Relaxed structures from a DFT study of Al(N(CH3)2)2(CH3) adsorbed on Al-terminated γ-TiAl(110)

They can include metastable forms and reference structures, such as a clean host or a free molecule. Learned potentials proposed many of the starting structures, and made any amorphous part.

A slab (Al49C5H15N2Ti36), relaxed in rev-vdW-DF2 with the first 48 atoms held:
107
Lattice="12.1905 0 0 -4.0635 11.2331 0 0 0 25" pbc="T T F"
Al 0 1.404 6
Al 4.064 1.404 6
Al 8.127 1.404 6
Al 0 4.212 6
Al 4.064 4.212 6
Al 8.127 4.212 6
Al 0 7.021 6
Al 4.064 7.021 6
Al 8.127 7.021 6
Al 0 9.829 6
Al 4.064 9.829 6
Al 8.127 9.829 6
Ti 2.032 0 7.404
Ti 6.095 0 7.404
Ti 10.159 0 7.404
Ti 2.032 2.808 7.404
Ti 6.095 2.808 7.404
Ti 10.159 2.808 7.404
Ti -2.032 5.617 7.404
Ti 2.032 5.617 7.404
Ti 6.095 5.617 7.404
Ti -2.032 8.425 7.404
Ti 2.032 8.425 7.404
Ti 6.095 8.425 7.404
Al 0 1.404 8.808
Al 4.064 1.404 8.808
Al 8.127 1.404 8.808
Al 0 4.212 8.808
Al 4.064 4.212 8.808
Al 8.127 4.212 8.808
Al 0 7.021 8.808
Al 4.064 7.021 8.808
Al 8.127 7.021 8.808
Al 0 9.829 8.808
Al 4.064 9.829 8.808
Al 8.127 9.829 8.808
Ti 2.032 0 10.212
Ti 6.095 0 10.212
Ti 10.159 0 10.212
Ti 2.032 2.808 10.212
Ti 6.095 2.808 10.212
Ti 10.159 2.808 10.212
Ti -2.032 5.617 10.212
Ti 2.032 5.617 10.212
Ti 6.095 5.617 10.212
Ti -2.032 8.425 10.212
Ti 2.032 8.425 10.212
Ti 6.095 8.425 10.212
Al 0.007 1.396 11.628
Al 4.057 1.394 11.628
Al 8.127 1.397 11.633
Al -0.002 4.211 11.63
Al 4.067 4.214 11.627
Al 8.125 4.211 11.63
Al -0.002 7.024 11.625
Al 4.064 7.032 11.638
Al 8.129 7.023 11.626
Al 4.063 9.823 11.646
Al -0.012 9.834 11.657
Al 8.14 9.835 11.656
Ti 2.037 2.815 13.009
Ti 6.101 2.803 13.036
Ti 10.148 2.804 13.039
Ti 2.046 5.617 13.03
Ti 6.083 5.618 13.034
Ti 10.157 5.614 13.03
Ti -2.031 8.427 13.067
Ti 1.997 8.434 13.078
Ti 6.128 8.433 13.078
Ti 2.032 11.221 13.057
Ti 6.097 11.223 13.056
Ti -2.033 11.221 13.154
Al 0.001 1.436 14.313
Al 4.065 1.43 14.314
Al 0.003 4.207 14.343
Al 8.122 4.209 14.349
Al 0.004 6.984 14.325
Al 8.123 6.987 14.325
Al 8.125 1.398 14.367
Al 4.066 4.211 14.351
Al 4.062 7.027 14.363
Al 4.064 9.824 14.395
Al 0.035 9.808 14.589
Al 8.09 9.811 14.589
Al -2.033 10.991 16.119
N -0.338 9.965 16.553
N 8.457 9.974 16.553
H -1.049 7.968 16.739
H 4.831 0.551 16.768
H 11.429 0.57 16.759
H 9.152 7.972 16.751
H 1.161 1.949 17.254
H 2.921 1.938 17.262
H 0.606 8.229 17.342
C -0.402 8.678 17.271
C 8.51 8.69 17.278
H 1.639 10.317 17.262
H 6.48 10.345 17.254
C 0.649 10.809 17.264
C 7.474 10.828 17.258
C 2.036 1.294 17.391
H 7.499 8.249 17.35
H -0.79 8.812 18.297
H 8.898 8.826 18.304
H 0.338 10.986 18.308
H 7.783 11.005 18.303
H 2.03 0.954 18.443

A slab (Al49C5H15N2Ti36), relaxed in rev-vdW-DF2 with the first 48 atoms held:
107
Lattice="12.1905 0 0 -4.0635 11.2331 0 0 0 25" pbc="T T F"
Al 0 1.404 6
Al 4.064 1.404 6
Al 8.127 1.404 6
Al 0 4.212 6
Al 4.064 4.212 6
Al 8.127 4.212 6
Al 0 7.021 6
Al 4.064 7.021 6
Al 8.127 7.021 6
Al 0 9.829 6
Al 4.064 9.829 6
Al 8.127 9.829 6
Ti 2.032 0 7.404
Ti 6.095 0 7.404
Ti 10.159 0 7.404
Ti 2.032 2.808 7.404
Ti 6.095 2.808 7.404
Ti 10.159 2.808 7.404
Ti -2.032 5.617 7.404
Ti 2.032 5.617 7.404
Ti 6.095 5.617 7.404
Ti -2.032 8.425 7.404
Ti 2.032 8.425 7.404
Ti 6.095 8.425 7.404
Al 0 1.404 8.808
Al 4.064 1.404 8.808
Al 8.127 1.404 8.808
Al 0 4.212 8.808
Al 4.064 4.212 8.808
Al 8.127 4.212 8.808
Al 0 7.021 8.808
Al 4.064 7.021 8.808
Al 8.127 7.021 8.808
Al 0 9.829 8.808
Al 4.064 9.829 8.808
Al 8.127 9.829 8.808
Ti 2.032 0 10.212
Ti 6.095 0 10.212
Ti 10.159 0 10.212
Ti 2.032 2.808 10.212
Ti 6.095 2.808 10.212
Ti 10.159 2.808 10.212
Ti -2.032 5.617 10.212
Ti 2.032 5.617 10.212
Ti 6.095 5.617 10.212
Ti -2.032 8.425 10.212
Ti 2.032 8.425 10.212
Ti 6.095 8.425 10.212
Al -0.011 1.408 11.642
Al 8.12 1.409 11.648
Al -0.011 4.207 11.641
Al 8.122 4.206 11.647
Al -0.001 7.013 11.629
Al 4.059 7.007 11.63
Al 8.132 7.028 11.613
Al 0.002 9.841 11.627
Al 4.059 9.821 11.614
Al 8.129 9.839 11.631
Al 4.08 1.422 11.651
Al 4.078 4.198 11.652
Ti 6.099 0.001 13.036
Ti 6.107 5.616 13.037
Ti 10.143 5.623 13.046
Ti -2.005 8.441 13.02
Ti 2.007 8.417 13.024
Ti 6.096 8.417 13.015
Ti 6.072 11.223 13.048
Ti 2.039 0.022 13.055
Ti 2.002 2.809 13.077
Ti 10.124 2.806 13.074
Ti 2.027 5.596 13.056
Ti 6.196 2.81 13.201
Al 4.053 7.01 14.342
Al 8.152 7.087 14.295
Al 4.067 9.761 14.296
Al 8.125 9.837 14.343
Al -0.036 1.398 14.381
Al 4.076 1.417 14.367
Al -0.04 4.212 14.381
Al 4.074 4.208 14.368
Al -0.008 7.017 14.355
Al -0.001 9.835 14.353
Al 8.172 1.285 14.556
Al 8.181 4.329 14.554
Al 6.658 2.813 16.251
H 6.018 0.076 16.442
H 6.045 5.559 16.443
N 7.815 1.223 16.538
N 7.83 4.393 16.536
H 9.823 1.837 16.895
H 9.832 3.758 16.889
H 7.497 6.469 16.919
H 3.397 10.383 16.918
C 6.951 0.129 17.023
C 6.977 5.496 17.023
C 9.054 1.195 17.34
C 9.07 4.407 17.336
H 9.486 5.431 17.349
H 9.459 0.167 17.352
H 4.546 1.94 17.515
H 4.553 3.709 17.511
C 5.202 2.822 17.596
H 6.703 0.273 18.09
H 6.729 5.353 18.09
H 8.873 1.509 18.384
H 8.888 4.094 18.38
H 5.621 2.823 18.619

A slab (Al49C5H15N2Ti36), relaxed in rev-vdW-DF2 with the first 48 atoms held:
107
Lattice="12.1905 0 0 -4.0635 11.2331 0 0 0 25" pbc="T T F"
Al 0 1.404 6
Al 4.064 1.404 6
Al 8.127 1.404 6
Al 0 4.212 6
Al 4.064 4.212 6
Al 8.127 4.212 6
Al 0 7.021 6
Al 4.064 7.021 6
Al 8.127 7.021 6
Al 0 9.829 6
Al 4.064 9.829 6
Al 8.127 9.829 6
Ti 2.032 0 7.404
Ti 6.095 0 7.404
Ti 10.159 0 7.404
Ti 2.032 2.808 7.404
Ti 6.095 2.808 7.404
Ti 10.159 2.808 7.404
Ti -2.032 5.617 7.404
Ti 2.032 5.617 7.404
Ti 6.095 5.617 7.404
Ti -2.032 8.425 7.404
Ti 2.032 8.425 7.404
Ti 6.095 8.425 7.404
Al 0 1.404 8.808
Al 4.064 1.404 8.808
Al 8.127 1.404 8.808
Al 0 4.212 8.808
Al 4.064 4.212 8.808
Al 8.127 4.212 8.808
Al 0 7.021 8.808
Al 4.064 7.021 8.808
Al 8.127 7.021 8.808
Al 0 9.829 8.808
Al 4.064 9.829 8.808
Al 8.127 9.829 8.808
Ti 2.032 0 10.212
Ti 6.095 0 10.212
Ti 10.159 0 10.212
Ti 2.032 2.808 10.212
Ti 6.095 2.808 10.212
Ti 10.159 2.808 10.212
Ti -2.032 5.617 10.212
Ti 2.032 5.617 10.212
Ti 6.095 5.617 10.212
Ti -2.032 8.425 10.212
Ti 2.032 8.425 10.212
Ti 6.095 8.425 10.212
Al -0.002 1.408 11.65
Al 4.059 1.419 11.644
Al 8.13 1.398 11.621
Al -0.012 4.208 11.612
Al 8.136 4.199 11.649
Al -0.002 7.021 11.623
Al 4.073 7.012 11.643
Al 8.124 7.024 11.633
Al -0.008 9.837 11.628
Al 4.064 9.826 11.632
Al 8.13 9.835 11.633
Al 4.075 4.217 11.652
Ti 6.056 0.001 13.039
Ti 2.022 5.611 13.047
Ti 10.138 5.62 13
Ti -2.014 8.436 13.025
Ti 2.016 8.418 13.029
Ti 6.093 8.43 13.05
Ti 2.016 0.026 13.074
Ti 10.2 -0.001 13.07
Ti 2.009 2.821 13.068
Ti 6.123 2.824 13.081
Ti 10.147 2.764 13.102
Ti 6.155 5.606 13.102
Al 8.038 1.328 14.297
Al -0.036 4.243 14.283
Al -0.012 7.021 14.34
Al 4.041 9.812 14.329
Al 8.152 9.823 14.348
Al 4.052 1.425 14.386
Al 4.075 4.221 14.381
Al 4.062 7.014 14.358
Al 8.149 7.05 14.351
Al -0.008 9.833 14.363
Al 0.052 1.45 14.607
Al 8.25 4.216 14.613
Al 9.858 2.218 16.037
H -1.635 5.24 16.436
N 8.887 3.929 16.529
N -0.451 1.76 16.57
H 0.246 3.779 16.719
H 7.287 10.924 16.908
H 7.706 0.846 16.993
H 7.027 2.991 16.992
H 5.102 11.086 16.977
C 8.799 0.878 17.128
C 9.703 5.02 17.094
H 9.11 5.95 17.185
H 1.393 2.555 17.298
C 0.322 2.817 17.253
C 11.879 0.528 17.383
C 7.708 3.744 17.411
H 0.757 0.257 17.467
H 7.153 4.696 17.488
H 10.075 4.753 18.101
H 8.965 1.14 18.192
H -0.048 2.971 18.284
H 11.471 0.669 18.398
H 8.007 3.43 18.426
